Relaxed structures from a DFT study of S on P's site at the coherent twin boundary on (111) in InP (F-43m); a rotation twin

They can include metastable forms, forms that only their symmetry keeps from distorting, and reference structures, such as a clean host or a free molecule. Many lattices were held, and may come from another functional. Learned potentials proposed many of the starting structures, and made any amorphous part.

A periodic cell with the fault and a point defect at one site (120 In, 119 P and 1 S atoms, charge +1), relaxed in r2SCAN:
240
Lattice="12.6145 -7.283 0 0 14.566 0 0 0 34.3467" pbc="T T T"
P 12.612 -7.282 2.569
P 6.307 -3.641 2.562
P 10.513 -3.641 2.57
P 4.204 0.001 2.569
P 8.41 0.001 2.562
P 12.613 0.004 2.562
P 2.101 3.644 2.569
P 6.303 3.641 2.57
P 10.509 3.641 2.562
P 4.204 7.286 2.562
P 8.406 7.284 2.562
P 2.101 10.929 2.57
In 8.408 -4.856 3.414
In 2.101 -1.21 3.417
In 6.31 -1.215 3.409
In 10.513 -1.211 3.414
In 0.001 2.428 3.417
In 4.201 2.428 3.417
In 8.409 2.427 3.414
In 12.611 2.43 3.414
In 2.101 6.076 3.409
In 6.304 6.072 3.414
In 10.506 6.068 3.409
In 4.206 9.713 3.414
P 8.406 -4.854 5.994
P 12.602 -4.847 6.013
P 6.313 -1.216 5.99
P 10.509 -1.21 5.994
P 4.213 2.435 6.014
P 8.41 2.429 5.994
P 12.612 2.428 5.994
P 2.101 6.08 5.99
P 6.306 6.072 5.994
P 10.503 6.066 5.99
P 4.204 9.711 5.994
P 2.101 13.342 6.013
In 4.219 -2.432 6.847
In 2.1 1.216 6.771
In 6.318 1.205 6.848
In 0.001 4.874 6.847
In 4.201 4.874 6.848
In 12.597 4.851 6.848
In 10.497 8.488 6.848
In 8.414 -2.429 6.856
In 10.51 1.216 6.855
In 8.403 4.854 6.856
In 2.101 8.505 6.856
In 6.306 8.498 6.855
P 4.216 -2.415 9.432
P 8.415 -2.43 9.44
S 2.101 1.215 9.443
P 6.302 1.198 9.433
P 10.51 1.215 9.439
P 0.015 4.862 9.432
P 4.187 4.862 9.433
P 8.401 4.853 9.44
P 12.599 4.868 9.433
P 2.101 8.506 9.44
P 6.306 8.498 9.439
P 10.514 8.481 9.433
In 8.408 -4.855 10.306
In 12.541 -4.813 10.329
In 6.321 -1.222 10.32
In 10.511 -1.212 10.306
In 8.408 2.427 10.306
In 12.611 2.429 10.306
In 4.276 2.471 10.329
In 2.101 6.088 10.32
In 6.304 6.071 10.306
In 10.495 6.061 10.321
In 4.204 9.712 10.306
In 2.1 13.268 10.329
P 2.102 -1.197 12.879
P 6.315 -1.219 12.883
P 10.517 -1.214 12.874
P 0.014 2.42 12.879
P 4.19 2.42 12.879
P 8.406 2.423 12.874
P 12.612 2.433 12.874
P 2.102 6.079 12.883
P 6.301 6.069 12.874
P 10.503 6.065 12.884
P 4.206 9.716 12.874
P 8.413 9.706 12.874
In 10.51 -3.64 13.737
In 4.219 -0.008 13.748
In 8.417 -0.001 13.745
In 12.611 0.007 13.746
In 6.308 3.643 13.737
In 10.507 3.636 13.746
In 2.102 3.659 13.748
In 4.207 7.29 13.745
In 8.402 7.282 13.746
In 12.599 7.275 13.748
In 2.102 10.923 13.738
In 6.312 10.919 13.745
P 6.31 -3.644 16.312
P 10.518 -3.645 16.305
P 0.001 -0.001 16.313
P 4.206 -0.001 16.312
P 8.413 -0.002 16.312
P 2.103 3.64 16.312
P 6.303 3.638 16.305
P 10.51 3.639 16.313
P 0.001 7.285 16.313
P 4.206 7.285 16.312
P 8.408 7.281 16.312
P 2.103 10.929 16.305
In 4.208 -2.43 17.174
In 8.414 -2.431 17.172
In 2.103 1.213 17.175
In 6.31 1.212 17.174
In 10.513 1.213 17.178
In 0 4.857 17.174
In 4.206 4.857 17.174
In 8.407 4.852 17.172
In 12.613 4.852 17.174
In 2.103 8.5 17.172
In 6.308 8.496 17.178
In 10.51 8.495 17.174
P 10.514 -6.071 19.743
P 4.207 -2.429 19.743
P 8.413 -2.431 19.742
P 2.104 1.212 19.743
P 6.309 1.212 19.743
P 10.514 1.212 19.747
P 0.002 4.853 19.743
P 4.206 4.853 19.743
P 8.409 4.852 19.742
P 2.104 8.497 19.742
P 6.309 8.495 19.747
P 0.002 12.136 19.743
In 8.412 -4.857 20.605
In 2.104 -1.216 20.604
In 6.31 -1.217 20.603
In 10.514 -1.216 20.605
In 0.001 2.426 20.604
In 4.206 2.426 20.604
In 8.411 2.425 20.605
In 2.104 6.069 20.603
In 6.308 6.067 20.605
In 10.512 6.066 20.603
In 0.002 9.709 20.605
In 4.206 9.709 20.605
P 8.412 -4.858 23.176
P 2.104 -1.216 23.175
P 6.309 -1.216 23.174
P 10.514 -1.216 23.176
P 0.002 2.425 23.175
P 4.207 2.425 23.175
P 8.411 2.425 23.176
P 2.104 6.067 23.174
P 6.309 6.067 23.176
P 10.514 6.067 23.174
P 0.002 9.709 23.176
P 4.207 9.709 23.176
In 6.309 -3.643 24.038
In 10.514 -3.644 24.038
In 4.207 -0.002 24.037
In 8.411 -0.003 24.037
In 2.104 3.64 24.037
In 6.309 3.639 24.038
In 10.513 3.639 24.037
In 0.002 7.281 24.038
In 4.206 7.281 24.038
In 8.411 7.28 24.037
In 2.104 10.923 24.038
In 0.001 14.563 24.037
P 6.309 -3.643 26.618
P 10.514 -3.643 26.618
P 0.001 -0.002 26.618
P 4.207 -0.002 26.618
P 8.411 -0.002 26.618
P 2.104 3.64 26.617
P 6.308 3.64 26.618
P 10.513 3.64 26.618
P 0.002 7.282 26.618
P 4.206 7.282 26.618
P 8.411 7.281 26.618
P 2.104 10.923 26.618
In 8.412 -4.857 27.472
In 2.104 -1.215 27.472
In 6.309 -1.215 27.473
In 10.514 -1.216 27.472
In 0.002 2.426 27.472
In 4.206 2.426 27.472
In 8.411 2.426 27.472
In 2.104 6.068 27.473
In 6.309 6.067 27.472
In 10.514 6.068 27.473
In 0.002 9.71 27.472
In 4.206 9.71 27.472
P 8.411 -4.856 30.048
P 2.103 -1.214 30.048
P 6.309 -1.215 30.049
P 10.514 -1.215 30.048
P 0.001 2.427 30.048
P 4.205 2.427 30.048
P 8.41 2.427 30.048
P 2.103 6.069 30.049
P 6.307 6.068 30.048
P 10.512 6.068 30.049
P 0.001 9.711 30.048
P 4.206 9.711 30.048
In 10.513 -6.07 30.901
In 4.206 -2.427 30.901
In 8.412 -2.429 30.901
In 2.103 1.213 30.901
In 6.308 1.213 30.901
In 10.513 1.213 30.898
In 0.001 4.854 30.901
In 4.205 4.855 30.901
In 8.409 4.854 30.901
In 2.103 8.498 30.901
In 6.308 8.496 30.899
In 0.001 12.138 30.901
P 10.512 -6.069 33.481
P 4.205 -2.426 33.481
P 8.412 -2.429 33.481
P 2.102 1.215 33.481
P 6.306 1.214 33.481
P 10.512 1.215 33.477
P 0.001 4.856 33.481
P 4.204 4.856 33.481
P 8.407 4.854 33.481
P 2.102 8.501 33.481
P 6.307 8.497 33.477
P -0.001 12.14 33.481
In 6.308 -3.641 34.328
In 10.515 -3.642 34.333
In 0.001 0.001 34.332
In 4.204 0.001 34.332
In 8.411 0 34.328
In 2.102 3.642 34.332
In 6.304 3.641 34.333
In 10.511 3.642 34.328
In 0 7.285 34.328
In 4.205 7.285 34.328
In 8.408 7.283 34.328
In 2.102 10.928 34.333

A periodic cell with the fault and a point defect at one site (120 In, 119 P and 1 S atoms, charge +1), relaxed in r2SCAN:
240
Lattice="12.6145 -7.283 0 0 14.566 0 0 0 34.3467" pbc="T T T"
P 6.309 -3.643 2.562
P 10.511 -3.641 2.562
P 4.205 -0.011 2.576
P 8.416 -0.003 2.558
P 2.094 3.647 2.577
P 6.317 3.647 2.577
P 10.515 3.641 2.561
P -0.001 7.284 2.562
P 4.206 7.29 2.558
P 8.412 7.285 2.562
P 12.609 7.28 2.557
P 2.102 10.923 2.562
In 4.205 2.428 3.333
In 8.41 -4.855 3.42
In 12.603 -4.865 3.41
In 6.323 -1.219 3.41
In 10.517 -1.216 3.419
In 8.422 2.418 3.41
In 2.106 6.085 3.41
In 6.305 6.085 3.41
In 10.508 6.066 3.419
In 0.001 9.711 3.42
In 4.206 9.717 3.419
In 2.088 13.347 3.41
P 8.411 -4.855 5.997
P 2.118 -1.218 5.988
P 6.294 -1.218 5.988
P 10.507 -1.21 5.995
P 0.005 2.442 5.988
S 4.206 2.428 6.002
P 8.407 2.443 5.988
P 2.093 6.059 5.989
P 6.32 6.059 5.988
P 10.519 6.073 5.995
P 0.001 9.71 5.996
P 4.206 9.704 5.995
In 10.513 -6.069 6.868
In 8.41 -2.428 6.868
In 12.601 -2.42 6.879
In 2.031 1.172 6.894
In 6.38 1.173 6.894
In 10.513 1.214 6.868
In 4.207 4.942 6.895
In 8.425 4.864 6.879
In 2.103 8.497 6.868
In 6.309 8.497 6.868
In 0.001 12.138 6.868
In 4.206 12.122 6.878
P 10.514 -6.068 9.443
P 8.409 -2.427 9.444
P 12.611 -2.425 9.45
P 2.109 1.217 9.45
P 6.302 1.218 9.45
P 10.511 1.214 9.444
P 8.415 4.858 9.45
P 2.103 8.495 9.443
P 6.308 8.495 9.443
P 0.002 12.139 9.443
P 4.206 12.134 9.45
P 4.205 4.848 9.45
In 8.411 -4.856 10.307
In 12.608 -4.85 10.311
In 6.307 -1.222 10.311
In 10.507 -1.211 10.312
In 4.205 2.427 10.323
In 8.417 2.432 10.311
In 2.095 6.072 10.311
In 6.315 6.073 10.311
In 10.518 6.072 10.312
In 0 9.71 10.307
In 4.205 9.704 10.311
In 2.104 13.344 10.311
P 8.41 -4.855 12.875
P 2.102 -1.212 12.877
P 6.309 -1.212 12.877
P 10.513 -1.214 12.878
P 0.002 2.426 12.877
P 4.205 2.427 12.883
P 8.409 2.425 12.877
P 2.105 6.069 12.878
P 6.305 6.069 12.877
P 10.512 6.069 12.878
P 0 9.711 12.875
P 4.205 9.711 12.878
In 6.308 -3.642 13.739
In 10.512 -3.643 13.74
In 4.205 -0.004 13.742
In 8.412 -0.001 13.743
In 2.1 3.643 13.742
In 6.31 3.643 13.742
In 10.513 3.64 13.74
In 0.001 7.284 13.739
In 4.205 7.285 13.743
In 8.409 7.284 13.74
In 12.613 7.282 13.743
In 2.102 10.924 13.74
P 6.308 -3.641 16.309
P 10.513 -3.642 16.309
P 0 0 16.311
P 4.205 0 16.311
P 8.41 0 16.312
P 2.103 3.641 16.311
P 6.307 3.641 16.31
P 10.511 3.641 16.309
P 0.001 7.283 16.309
P 4.205 7.284 16.312
P 8.409 7.283 16.309
P 2.102 10.925 16.309
In 10.511 -6.07 17.171
In 4.205 -2.428 17.171
In 8.41 -2.429 17.171
In 2.102 1.213 17.172
In 6.308 1.213 17.172
In 10.513 1.213 17.171
In 0 4.856 17.171
In 4.205 4.856 17.172
In 8.41 4.855 17.171
In 2.102 8.498 17.171
In 6.308 8.498 17.171
In -0.001 12.138 17.171
P 10.512 -6.069 19.743
P 4.205 -2.427 19.743
P 8.41 -2.428 19.743
P 2.102 1.214 19.743
P 6.307 1.214 19.743
P 10.512 1.214 19.743
P 0 4.855 19.743
P 4.204 4.855 19.743
P 8.409 4.855 19.743
P 2.102 8.497 19.743
P 6.307 8.497 19.743
P -0.001 12.138 19.743
In 8.409 -4.855 20.602
In 2.102 -1.214 20.601
In 6.307 -1.214 20.601
In 10.512 -1.214 20.601
In -0.001 2.427 20.601
In 4.204 2.428 20.602
In 8.41 2.427 20.601
In 2.102 6.07 20.601
In 6.307 6.07 20.601
In 10.511 6.069 20.601
In 0 9.711 20.602
In 4.204 9.711 20.601
P 8.409 -4.855 23.175
P 2.102 -1.213 23.174
P 6.307 -1.213 23.174
P 10.512 -1.214 23.174
P 0 2.427 23.174
P 4.204 2.428 23.175
P 8.409 2.427 23.174
P 2.102 6.069 23.175
P 6.306 6.069 23.174
P 10.511 6.069 23.174
P 0 9.711 23.175
P 4.204 9.711 23.174
In 6.307 -3.641 24.034
In 10.512 -3.642 24.034
In -0.001 0 24.035
In 4.204 0 24.034
In 8.409 0 24.035
In 2.102 3.642 24.034
In 6.307 3.642 24.034
In 10.511 3.641 24.034
In 0 7.283 24.034
In 4.204 7.284 24.035
In 8.409 7.283 24.034
In 2.102 10.925 24.034
P 6.307 -3.64 26.617
P 10.512 -3.641 26.617
P -0.001 0 26.618
P 4.204 0.001 26.617
P 8.41 0 26.618
P 2.102 3.642 26.617
P 6.307 3.642 26.617
P 10.511 3.642 26.616
P 0 7.283 26.617
P 4.204 7.284 26.618
P 8.409 7.283 26.616
P 2.102 10.926 26.616
In 8.409 -4.855 27.466
In 2.102 -1.213 27.469
In 6.307 -1.213 27.469
In 10.513 -1.214 27.469
In 0 2.428 27.469
In 4.205 2.428 27.469
In 8.409 2.428 27.469
In 2.103 6.069 27.469
In 6.307 6.069 27.469
In 10.51 6.069 27.468
In 0 9.711 27.466
In 4.205 9.713 27.469
P 8.409 -4.855 30.044
P 2.102 -1.213 30.047
P 6.307 -1.213 30.047
P 10.514 -1.215 30.047
P 0 2.428 30.048
P 4.204 2.428 30.048
P 8.409 2.428 30.048
P 2.103 6.069 30.048
P 6.306 6.07 30.047
P 10.509 6.068 30.047
P -0.001 9.711 30.044
P 4.204 9.714 30.047
In 10.511 -6.069 30.895
In 4.205 -2.425 30.899
In 8.41 -2.428 30.895
In 2.102 1.214 30.898
In 6.307 1.214 30.897
In 10.513 1.214 30.895
In 0.002 4.855 30.9
In 4.205 4.856 30.898
In 8.407 4.855 30.9
In 2.102 8.499 30.895
In 6.307 8.499 30.895
In -0.001 12.138 30.895
P 10.511 -6.069 33.475
P 4.205 -2.425 33.482
P 8.41 -2.428 33.475
P 2.102 1.214 33.482
P 6.308 1.214 33.481
P 10.513 1.214 33.475
P 0.002 4.855 33.483
P 4.205 4.856 33.482
P 8.408 4.855 33.483
P 2.102 8.498 33.475
P 6.308 8.499 33.475
P -0.001 12.137 33.475
In 6.309 -3.641 34.327
In 10.511 -3.643 34.327
In 4.205 0.002 34.327
In 8.413 -0.002 34.323
In 2.104 3.641 34.328
In 6.306 3.641 34.328
In 10.513 3.64 34.327
In 0.001 7.285 34.327
In 4.205 7.288 34.323
In 8.409 7.285 34.327
In 12.611 7.281 34.322
In 2.101 10.925 34.327

A periodic cell with the fault and a point defect at one site (120 In, 119 P and 1 S atoms, charge +1), relaxed in r2SCAN:
240
Lattice="12.6145 -7.283 0 0 14.566 0 0 0 34.3467" pbc="T T T"
P 6.306 -3.639 2.566
P 10.512 -3.641 2.566
P -0.001 0.001 2.565
P 4.204 0.002 2.568
P 8.409 0.001 2.565
P 2.101 3.643 2.568
P 6.306 3.643 2.567
P 10.51 3.642 2.567
P 0 7.284 2.566
P 4.204 7.285 2.566
P 8.407 7.284 2.567
P 2.101 10.927 2.567
In 8.409 -4.854 3.415
In 2.101 -1.211 3.418
In 6.307 -1.211 3.418
In 10.512 -1.212 3.415
In 0 2.427 3.418
In 4.204 2.429 3.416
In 8.408 2.428 3.418
In 2.103 6.071 3.418
In 6.305 6.07 3.418
In 10.511 6.07 3.415
In -0.001 9.712 3.416
In 4.204 9.713 3.415
P 8.409 -4.854 5.995
P 2.101 -1.211 6
P 6.307 -1.211 6
P 10.51 -1.212 5.995
P 0 2.428 6
P 4.204 2.429 6.001
P 8.408 2.427 6
P 2.103 6.07 6
P 6.305 6.07 6
P 10.512 6.071 5.995
P -0.001 9.712 5.996
P 4.204 9.71 5.995
In 12.612 -2.425 6.847
In 8.411 4.857 6.846
In 4.204 12.137 6.847
In 10.51 -6.069 6.85
In 8.41 -2.428 6.85
In 2.102 1.215 6.852
In 6.306 1.215 6.852
In 10.513 1.214 6.85
In 4.204 4.855 6.852
In 12.613 4.856 6.85
In 2.101 8.499 6.85
In 6.307 8.5 6.85
P 8.411 -2.429 9.438
P 12.607 -2.424 9.435
P 10.513 1.214 9.438
P 8.417 4.859 9.435
P 12.613 4.854 9.438
P 2.101 8.499 9.438
P 6.307 8.499 9.438
P 10.51 8.496 9.438
P 4.204 12.13 9.435
P 2.092 1.208 9.455
P 6.317 1.208 9.455
P 4.204 4.867 9.455
In 4.204 2.428 10.204
In 8.409 -4.856 10.294
In 12.601 -4.845 10.285
In 6.304 -1.23 10.285
In 10.506 -1.211 10.295
In 8.422 2.438 10.285
In 2.086 6.075 10.285
In 6.322 6.075 10.285
In 10.517 6.072 10.295
In 0 9.711 10.294
In 4.204 9.704 10.295
In 2.105 13.336 10.285
P 8.411 -4.856 12.87
P 2.092 -1.205 12.863
P 6.319 -1.205 12.862
P 10.518 -1.218 12.871
P 0.004 2.412 12.863
S 4.205 2.427 12.872
P 8.408 2.412 12.863
P 2.117 6.072 12.863
P 6.294 6.073 12.863
P 10.507 6.065 12.871
P 0.001 9.71 12.871
P 4.205 9.716 12.871
In 6.309 -3.643 13.738
In 10.512 -3.643 13.739
In 8.424 -0.009 13.749
In 10.514 3.64 13.739
In 0.001 7.283 13.738
In 4.205 7.297 13.749
In 8.41 7.283 13.739
In 12.602 7.274 13.75
In 2.102 10.923 13.739
In 4.206 -0.084 13.763
In 2.032 3.681 13.763
In 6.382 3.683 13.764
P 6.311 -3.638 16.307
P 10.517 -3.648 16.308
P 4.206 0.015 16.313
P 8.419 -0.007 16.314
P 2.119 3.631 16.313
P 6.294 3.631 16.314
P 10.51 3.635 16.308
P 0.007 7.28 16.307
P 4.206 7.29 16.314
P 8.406 7.28 16.308
P 12.608 7.277 16.314
P 2.102 10.928 16.308
In 8.415 -2.435 17.177
In 2.089 1.203 17.182
In 6.324 1.203 17.182
In 10.52 1.21 17.178
In 12.611 4.849 17.178
In 0 4.854 17.171
In 4.206 4.871 17.182
In 8.413 4.854 17.171
In 2.102 8.501 17.178
In 6.311 8.501 17.178
In 10.507 8.493 17.178
In 4.207 12.135 17.171
P 4.207 -2.425 19.739
P 8.413 -2.431 19.745
P 2.104 1.211 19.746
P 6.309 1.211 19.746
P 10.516 1.21 19.745
P 0.006 4.85 19.738
P 4.207 4.853 19.746
P 8.407 4.85 19.739
P 2.104 8.497 19.745
P 6.309 8.497 19.745
P 10.512 8.493 19.745
P 0 12.135 19.745
In 8.411 -4.858 20.61
In 6.311 -1.218 20.607
In 10.517 -1.218 20.605
In -0.001 2.425 20.607
In 4.207 2.425 20.607
In 8.414 2.424 20.607
In 2.104 6.069 20.607
In 6.309 6.07 20.607
In 10.511 6.065 20.605
In 0.002 9.708 20.61
In 4.206 9.712 20.605
In 2.102 13.348 20.607
P 8.411 -4.857 23.178
P 2.104 -1.216 23.175
P 6.309 -1.216 23.175
P 10.515 -1.217 23.174
P 0.001 2.426 23.175
P 4.206 2.426 23.175
P 8.411 2.426 23.175
P 2.104 6.068 23.175
P 6.309 6.068 23.175
P 10.512 6.066 23.174
P 0.001 9.709 23.178
P 4.206 9.711 23.174
In 6.308 -3.643 24.041
In 10.513 -3.643 24.042
In 4.206 -0.002 24.04
In 8.412 -0.003 24.039
In 2.103 3.64 24.04
In 6.309 3.64 24.04
In 10.513 3.64 24.042
In 0.001 7.281 24.041
In 4.206 7.283 24.039
In 8.411 7.281 24.042
In 2.103 10.923 24.042
In 0 14.564 24.039
P 6.308 -3.642 26.619
P 10.513 -3.642 26.619
P 0 -0.001 26.617
P 4.206 -0.001 26.618
P 8.411 -0.001 26.617
P 2.103 3.641 26.618
P 6.308 3.641 26.618
P 10.513 3.641 26.619
P 0.001 7.282 26.619
P 4.205 7.283 26.617
P 8.41 7.282 26.619
P 2.103 10.924 26.619
In 8.41 -4.856 27.476
In 2.103 -1.214 27.475
In 6.308 -1.214 27.475
In 10.513 -1.214 27.476
In 0.001 2.427 27.475
In 4.206 2.427 27.475
In 8.41 2.427 27.475
In 2.104 6.069 27.475
In 6.307 6.069 27.475
In 10.513 6.069 27.476
In 0.001 9.71 27.476
In 4.206 9.71 27.476
P 8.409 -4.855 30.049
P 2.102 -1.213 30.049
P 6.307 -1.213 30.049
P 10.512 -1.213 30.049
P 0 2.428 30.049
P 4.205 2.428 30.048
P 8.409 2.428 30.049
P 2.102 6.07 30.049
P 6.307 6.07 30.049
P 10.512 6.07 30.049
P 0 9.711 30.049
P 4.205 9.711 30.049
In 10.512 -6.068 30.904
In 4.205 -2.427 30.904
In 8.41 -2.427 30.904
In 2.103 1.215 30.904
In 6.307 1.214 30.904
In 10.512 1.214 30.905
In 0 4.856 30.904
In 4.205 4.856 30.904
In 8.409 4.856 30.904
In 2.102 8.498 30.905
In 6.307 8.497 30.905
In 0 12.139 30.905
P 10.511 -6.068 33.481
P 4.204 -2.426 33.481
P 8.41 -2.427 33.481
P 2.102 1.215 33.481
P 6.306 1.215 33.481
P 10.512 1.215 33.481
P 0 4.856 33.481
P 4.204 4.856 33.481
P 8.409 4.856 33.481
P 2.102 8.499 33.481
P 6.306 8.498 33.481
P -0.001 12.139 33.481
In 6.307 -3.639 34.334
In 10.512 -3.641 34.334
In -0.001 0.001 34.333
In 4.204 0.002 34.335
In 8.409 0.001 34.333
In 2.102 3.643 34.335
In 6.307 3.643 34.334
In 10.511 3.642 34.334
In 0 7.284 34.334
In 4.204 7.284 34.333
In 8.408 7.284 34.334
In 2.102 10.927 34.334

A periodic cell with the fault and a point defect at one site (120 In, 119 P and 1 S atoms, charge +1), relaxed in r2SCAN:
240
Lattice="12.6145 -7.283 0 0 14.566 0 0 0 34.3467" pbc="T T T"
P 10.502 -3.652 2.555
P 6.302 -3.639 2.563
S 0 -0.001 2.568
P 4.201 0.014 2.555
P 8.41 0 2.564
P 2.113 3.631 2.555
P 6.313 3.644 2.563
P 10.527 3.637 2.555
P 0.001 7.276 2.563
P 4.206 7.283 2.564
P 8.414 7.297 2.555
P 2.089 10.92 2.555
In 8.397 -4.848 3.441
In 6.308 -1.213 3.432
In 10.512 -1.214 3.432
In 4.218 2.435 3.441
In 8.41 2.427 3.432
In 2.104 6.069 3.432
In 6.308 6.069 3.432
In 0 9.695 3.441
In 4.205 9.71 3.432
In 2.176 -1.256 3.458
In 0 2.512 3.458
In 10.441 6.027 3.458
P 8.403 -4.852 6.005
P 2.088 -1.206 6.006
P 6.304 -1.21 6
P 10.511 -1.219 6
P 0 2.41 6.006
P 4.212 2.431 6.005
P 8.415 2.428 6
P 2.105 6.064 6
P 6.311 6.073 6
P 10.527 6.077 6.006
P 0 9.702 6.005
P 4.2 9.711 6
In 10.498 -6.061 6.879
In 4.207 -2.429 6.867
In 8.406 -2.424 6.873
In 2.118 1.222 6.879
In 6.314 1.215 6.873
In 10.511 1.208 6.873
In 0.001 4.857 6.867
In 4.21 4.859 6.873
In 8.409 4.854 6.867
In 2.104 8.491 6.873
In 6.302 8.498 6.873
In 0.001 12.121 6.88
P 10.512 -6.069 9.45
P 4.202 -2.426 9.441
P 8.408 -2.427 9.447
P 2.103 1.214 9.45
P 6.309 1.215 9.447
P 10.513 1.212 9.447
P 0 4.852 9.441
P 4.207 4.855 9.447
P 8.413 4.857 9.441
P 2.102 8.495 9.447
P 6.306 8.497 9.447
P 0 12.137 9.45
In 8.407 -4.854 10.309
In 2.103 -1.215 10.311
In 6.306 -1.213 10.307
In 10.512 -1.216 10.307
In 0 2.428 10.311
In 4.208 2.429 10.309
In 8.411 2.428 10.307
In 2.103 6.067 10.307
In 6.309 6.07 10.307
In 10.512 6.068 10.311
In 0 9.707 10.309
In 4.203 9.711 10.307
P 8.41 -4.855 12.878
P 2.103 -1.214 12.878
P 6.307 -1.214 12.876
P 10.513 -1.214 12.876
P 0 2.428 12.879
P 4.205 2.428 12.878
P 8.41 2.429 12.876
P 2.102 6.068 12.876
P 6.309 6.069 12.876
P 10.512 6.069 12.878
P 0 9.711 12.878
P 4.205 9.712 12.876
In 6.307 -3.641 13.737
In 10.512 -3.641 13.739
In 0 0 13.738
In 4.206 0 13.739
In 8.41 0 13.735
In 2.103 3.642 13.739
In 6.308 3.642 13.738
In 10.512 3.641 13.739
In 0 7.283 13.738
In 4.205 7.283 13.735
In 8.409 7.283 13.739
In 2.103 10.924 13.739
P 6.307 -3.641 16.309
P 10.512 -3.641 16.31
P 0 0.001 16.31
P 4.205 0.001 16.31
P 8.41 0.001 16.307
P 2.103 3.642 16.31
P 6.308 3.642 16.309
P 10.512 3.642 16.31
P 0 7.283 16.309
P 4.205 7.283 16.307
P 8.41 7.284 16.31
P 2.103 10.925 16.31
In 10.512 -6.069 17.168
In 4.205 -2.427 17.168
In 8.409 -2.427 17.168
In 2.102 1.214 17.168
In 6.308 1.214 17.168
In 10.512 1.214 17.168
In 0 4.856 17.168
In 4.205 4.856 17.168
In 8.41 4.856 17.168
In 2.103 8.497 17.168
In 6.307 8.497 17.168
In 0 12.139 17.168
P 10.512 -6.068 19.742
P 4.205 -2.427 19.742
P 8.41 -2.427 19.742
P 2.103 1.214 19.742
P 6.308 1.214 19.742
P 10.512 1.214 19.742
P 0 4.856 19.742
P 4.205 4.856 19.742
P 8.41 4.856 19.742
P 2.103 8.497 19.742
P 6.307 8.497 19.742
P 0 12.139 19.742
In 8.41 -4.855 20.597
In 2.102 -1.213 20.598
In 6.307 -1.213 20.598
In 10.512 -1.213 20.598
In 0 2.428 20.598
In 4.205 2.428 20.597
In 8.41 2.428 20.598
In 2.102 6.069 20.598
In 6.308 6.07 20.598
In 10.512 6.07 20.598
In 0 9.711 20.597
In 4.205 9.711 20.598
P 8.41 -4.855 23.173
P 2.102 -1.213 23.174
P 6.307 -1.213 23.174
P 10.513 -1.213 23.174
P 0 2.428 23.174
P 4.205 2.428 23.173
P 8.41 2.429 23.174
P 2.102 6.07 23.174
P 6.308 6.07 23.174
P 10.512 6.07 23.174
P 0 9.712 23.173
P 4.205 9.712 23.174
In 6.308 -3.641 24.031
In 10.512 -3.641 24.031
In 0 0.001 24.031
In 4.204 0.001 24.031
In 8.41 0.001 24.028
In 2.102 3.642 24.031
In 6.306 3.642 24.031
In 10.512 3.642 24.031
In 0 7.285 24.031
In 4.205 7.284 24.028
In 8.41 7.284 24.031
In 2.102 10.925 24.031
P 6.31 -3.642 26.617
P 10.513 -3.641 26.617
P 0 0.001 26.617
P 4.205 0 26.617
P 8.41 0.001 26.613
P 2.102 3.642 26.617
P 6.305 3.641 26.617
P 10.512 3.643 26.617
P 0.001 7.287 26.617
P 4.205 7.284 26.613
P 8.411 7.283 26.617
P 2.103 10.926 26.617
In 8.413 -4.856 27.468
In 2.103 -1.213 27.466
In 6.309 -1.214 27.463
In 10.513 -1.212 27.463
In 0.001 2.428 27.466
In 4.203 2.427 27.468
In 8.409 2.428 27.463
In 2.103 6.071 27.463
In 6.307 6.069 27.463
In 10.513 6.07 27.466
In 0.001 9.714 27.468
In 4.207 9.711 27.463
P 2.104 -1.214 30.048
P 6.31 -1.214 30.043
P 10.512 -1.212 30.042
P 0.001 2.429 30.048
P 8.409 2.427 30.042
P 2.104 6.071 30.043
P 6.306 6.069 30.043
P 10.512 6.069 30.048
P 4.206 9.71 30.042
P 8.413 -4.856 30.05
P 4.203 2.427 30.051
P 0.001 9.714 30.05
In 10.515 -6.07 30.895
In 4.209 -2.43 30.889
In 8.412 -2.426 30.894
In 2.1 1.213 30.895
In 6.308 1.213 30.894
In 10.511 1.215 30.894
In 0.001 4.861 30.889
In 4.204 4.857 30.894
In 8.406 4.854 30.889
In 2.105 8.498 30.894
In 6.308 8.496 30.894
In 0.001 12.142 30.895
P 10.503 -6.063 33.491
P 4.213 -2.432 33.471
P 8.41 -2.426 33.475
P 2.112 1.219 33.491
P 6.309 1.214 33.475
P 10.511 1.213 33.475
P 0.001 4.864 33.471
P 4.206 4.857 33.475
P 8.403 4.851 33.471
P 2.104 8.496 33.475
P 6.306 8.496 33.475
P 0.001 12.127 33.491
In 0 0 34.246
In 6.314 -3.645 34.333
In 10.516 -3.625 34.323
In 4.217 -0.011 34.323
In 8.41 0 34.333
In 6.302 3.638 34.333
In 10.497 3.637 34.323
In 2.1 3.657 34.323
In 0.001 7.29 34.333
In 4.205 7.283 34.333
In 8.398 7.272 34.323
In 2.119 10.92 34.323
